Relaxed structures from a DFT study of Si vacancy in Ni2Si (Pnma)

They can include metastable forms and reference structures, such as a clean host or a free molecule. Learned potentials proposed many of the starting structures, and made any amorphous part.

A periodic cell (Ni96Si47), relaxed in r2SCAN:
143
Lattice="9.8632 0 7.0088 9.8632 0 -7.0088 0 11.0927 -7.0088" pbc="T T T"
Ni 10.088 10.174 -12.594
Ni 9.037 8.321 -10.936
Ni 10.713 6.472 -10.11
Ni 5.818 10.148 -10.068
Ni 10.692 10.179 -10.108
Si 13.35 10.177 -9.752
Si 8.451 6.464 -9.718
Si 8.409 10.178 -9.712
Ni 7.202 8.285 -9.085
Ni 12.121 8.327 -9.083
Ni 9.66 4.618 -8.459
Ni 4.742 8.324 -8.479
Ni 14.593 8.31 -8.46
Ni 9.648 8.349 -8.435
Si 10.913 2.757 -7.808
Si 5.976 6.474 -7.825
Si 10.897 6.487 -7.828
Si 10.928 10.175 -7.829
Si 15.828 10.171 -7.804
Si 5.74 10.343 -7.756
Ni 3.279 10.087 -7.467
Ni 8.143 10.176 -7.45
Ni 8.243 2.769 -7.435
Ni 8.242 6.477 -7.434
Ni 13.174 6.467 -7.441
Ni 13.201 10.173 -7.442
Ni 18.106 10.165 -7.435
Ni 6.569 4.62 -6.601
Ni 11.471 4.644 -6.6
Ni 11.517 8.326 -6.601
Ni 16.433 8.314 -6.602
Ni 6.528 8.359 -6.636
Si 8.841 0.92 -6.214
Si 8.847 4.626 -6.213
Si 13.763 4.623 -6.217
Si 3.901 8.311 -6.218
Si 8.783 8.345 -6.212
Si 13.783 8.319 -6.218
Ni 10.088 2.76 -5.585
Ni 5.157 6.476 -5.588
Ni 10.076 6.498 -5.581
Ni 15.021 6.458 -5.588
Ni 10.089 10.154 -5.585
Ni 5.157 10.107 -5.484
Ni 15.027 10.163 -5.547
Ni 7.628 2.772 -4.956
Ni 12.542 2.812 -5.003
Ni 2.687 6.461 -4.961
Ni 7.618 6.475 -4.952
Ni 12.55 6.473 -4.961
Ni 17.482 6.459 -4.952
Ni 2.678 10.122 -5.003
Ni 17.491 10.162 -4.956
Ni 7.629 10.191 -4.918
Ni 12.567 10.173 -4.949
Si 6.409 0.92 -4.267
Si 11.351 0.921 -4.348
Si 6.381 4.627 -4.317
Si 11.303 4.614 -4.317
Si 16.231 4.604 -4.333
Si 1.44 8.32 -4.317
Si 6.367 8.329 -4.333
Si 11.312 8.322 -4.319
Si 16.244 8.307 -4.317
Ni 13.854 0.92 -4.027
Ni 9.046 0.921 -3.93
Ni 4.109 4.617 -3.934
Ni 9.037 4.613 -3.927
Ni 13.954 4.628 -3.927
Ni 4.091 8.306 -3.927
Ni 9.042 8.319 -3.934
Ni 13.973 8.317 -3.934
Ni 5.818 2.786 -3.06
Ni 10.691 2.755 -3.099
Ni 15.623 2.774 -3.064
Ni 5.78 6.475 -3.1
Ni 10.712 6.462 -3.101
Ni 15.643 6.459 -3.1
Ni 5.76 10.16 -3.064
Ni 10.72 10.165 -3.088
Si 3.546 2.76 -2.696
Si 8.408 2.756 -2.703
Si 13.35 2.756 -2.743
Si 18.318 2.765 -2.702
Si 3.51 6.465 -2.71
Si 8.451 6.47 -2.709
Si 13.374 6.468 -2.71
Si 8.455 10.169 -2.702
Si 13.409 10.173 -2.696
Ni 2.303 0.921 -2.064
Ni 12.112 0.921 -2.066
Ni 17.058 0.92 -2.08
Ni 2.26 4.63 -2.081
Ni 7.202 4.649 -2.076
Ni 12.121 4.607 -2.074
Ni 17.062 4.62 -2.076
Ni 7.198 8.314 -2.076
Ni 12.123 8.304 -2.081
Ni 7.121 0.921 -1.991
Ni 14.585 0.921 -1.491
Ni 4.742 4.61 -1.47
Ni 14.593 4.623 -1.451
Ni 9.66 8.316 -1.45
Ni 9.637 0.92 -1.437
Ni 9.648 4.585 -1.427
Si 10.927 2.759 -0.82
Si 15.829 2.762 -0.795
Si 10.896 6.447 -0.819
Si 5.976 6.46 -0.817
Si 10.913 10.177 -0.799
Si 5.74 2.591 -0.747
Ni 3.278 2.847 -0.458
Ni 8.143 2.758 -0.441
Ni 13.201 2.761 -0.433
Ni 8.242 6.457 -0.425
Ni 13.174 6.467 -0.432
Ni 1.736 0.921 0.409
Ni 4.228 0.921 0.405
Ni 11.513 0.92 0.422
Ni 16.426 0.92 0.429
Ni 6.528 4.575 0.373
Ni 11.517 4.607 0.408
Ni 11.472 8.289 0.408
Ni 6.651 0.921 0.505
Si 8.876 0.92 0.786
Si 13.798 0.921 0.797
Si 8.784 4.59 0.796
Si 13.783 4.615 0.791
Si 8.847 8.308 0.796
Ni 10.089 2.78 1.424
Ni 10.076 6.436 1.428
Ni 5.157 2.827 1.524
Ni 15.027 2.77 1.462
Ni 7.63 2.743 2.091
Ni 12.567 2.761 2.061
Si 6.252 0.921 2.708
Si 11.332 0.921 2.71
Si 11.312 4.612 2.69
Ni 9.077 0.92 3.077
Ni 14.011 0.921 3.109
Ni 9.042 4.615 3.074
Ni 10.72 2.769 3.921
Ni 9.671 0.92 5.563

A periodic cell (Ni96Si47), relaxed in r2SCAN:
143
Lattice="9.8632 0 7.0088 9.8632 0 -7.0088 0 11.0927 -7.0088" pbc="T T T"
Ni 10.065 10.143 -12.573
Ni 9.028 8.325 -10.941
Ni 10.714 6.479 -10.11
Ni 5.801 10.148 -10.111
Ni 10.715 10.191 -10.111
Si 13.318 10.188 -9.752
Si 8.453 6.468 -9.714
Si 8.437 10.183 -9.724
Ni 7.198 8.309 -9.081
Ni 12.116 8.326 -9.084
Ni 4.73 8.298 -8.491
Ni 9.65 8.342 -8.457
Ni 14.582 8.324 -8.472
Ni 9.683 4.563 -8.425
Si 11.193 2.765 -7.785
Si 5.984 6.47 -7.832
Si 10.884 6.479 -7.828
Si 5.883 10.194 -7.787
Si 10.901 10.184 -7.824
Si 15.834 10.181 -7.827
Ni 3.308 10.152 -7.487
Ni 13.174 10.174 -7.452
Ni 8.183 2.773 -7.428
Ni 8.255 6.469 -7.437
Ni 13.174 6.457 -7.443
Ni 8.195 10.178 -7.44
Ni 18.108 10.185 -7.439
Ni 6.55 4.629 -6.595
Ni 11.493 4.662 -6.593
Ni 6.551 8.327 -6.617
Ni 11.494 8.327 -6.608
Ni 16.418 8.323 -6.609
Si 13.752 4.529 -6.311
Si 8.855 0.935 -6.217
Si 8.824 4.62 -6.214
Si 3.905 8.337 -6.243
Si 8.809 8.34 -6.217
Si 13.77 8.314 -6.234
Ni 10.09 2.788 -5.617
Ni 14.996 6.444 -5.594
Ni 5.137 6.482 -5.588
Ni 10.061 6.497 -5.572
Ni 10.07 10.178 -5.585
Ni 15.008 10.171 -5.583
Ni 5.136 10.16 -5.547
Ni 12.553 2.839 -5.087
Ni 2.68 6.479 -4.963
Ni 7.601 6.478 -4.958
Ni 12.531 6.493 -4.97
Ni 17.478 6.464 -4.952
Ni 2.675 10.161 -5.022
Ni 12.539 10.154 -4.974
Ni 17.476 10.193 -4.955
Ni 7.613 2.769 -4.933
Ni 7.608 10.226 -4.926
Si 6.338 0.934 -4.293
Si 11.379 0.951 -4.335
Si 6.349 4.625 -4.309
Si 11.304 4.625 -4.32
Si 16.229 4.615 -4.318
Si 1.442 8.337 -4.322
Si 11.279 8.323 -4.328
Si 16.244 8.316 -4.327
Si 6.353 8.358 -4.337
Ni 13.838 0.959 -3.961
Ni 13.932 4.637 -3.964
Ni 13.971 8.315 -3.954
Ni 9.081 0.937 -3.938
Ni 4.074 4.614 -3.919
Ni 9.033 4.625 -3.934
Ni 4.079 8.336 -3.947
Ni 9.011 8.338 -3.937
Ni 5.768 2.789 -3.051
Ni 10.703 2.78 -3.106
Ni 15.605 2.782 -3.053
Ni 5.778 6.497 -3.113
Ni 10.692 6.476 -3.101
Ni 15.639 6.466 -3.107
Ni 5.728 10.189 -3.091
Ni 10.719 10.172 -3.098
Si 8.429 2.773 -2.7
Si 13.32 2.794 -2.748
Si 18.348 2.773 -2.683
Si 3.509 6.484 -2.719
Si 8.425 6.483 -2.717
Si 13.366 6.472 -2.726
Si 8.457 10.195 -2.704
Si 13.379 10.166 -2.741
Si 3.5 2.766 -2.608
Ni 7.189 0.922 -2.067
Ni 17.053 0.931 -2.102
Ni 7.189 4.647 -2.08
Ni 12.107 4.631 -2.075
Ni 17.065 4.627 -2.072
Ni 7.185 8.348 -2.085
Ni 12.119 8.316 -2.09
Ni 2.267 0.925 -2.042
Ni 12.098 0.947 -2.046
Ni 2.277 4.627 -2.048
Ni 4.736 0.896 -1.614
Ni 14.577 0.924 -1.482
Ni 4.728 4.63 -1.474
Ni 14.581 4.64 -1.466
Ni 9.649 8.328 -1.455
Ni 9.63 0.942 -1.426
Ni 9.637 4.607 -1.435
Si 10.906 2.778 -0.813
Si 15.797 2.774 -0.79
Si 5.968 6.483 -0.829
Si 10.888 6.469 -0.819
Si 10.897 10.179 -0.811
Si 5.798 2.729 -0.72
Ni 8.15 2.78 -0.429
Ni 13.186 2.784 -0.442
Ni 8.237 6.471 -0.429
Ni 13.161 6.474 -0.437
Ni 1.617 0.892 0.423
Ni 6.55 0.927 0.422
Ni 11.492 0.935 0.418
Ni 16.425 0.926 0.418
Ni 6.55 4.629 0.383
Ni 11.493 4.625 0.408
Ni 11.49 8.318 0.399
Ni 4.001 1.075 0.61
Si 8.805 0.94 0.804
Si 13.773 0.932 0.768
Si 8.805 4.611 0.807
Si 13.767 4.627 0.796
Si 8.82 8.32 0.792
Ni 10.079 2.782 1.441
Ni 10.075 6.469 1.428
Ni 15.011 2.779 1.455
Ni 5.195 2.867 1.538
Ni 12.547 2.792 2.039
Ni 7.632 2.742 2.109
Si 6.226 0.942 2.664
Si 11.345 0.934 2.703
Si 11.316 4.626 2.696
Ni 13.92 0.943 3.043
Ni 9.097 0.936 3.086
Ni 9.052 4.623 3.091
Ni 10.76 2.784 3.949
Ni 9.677 0.988 5.58
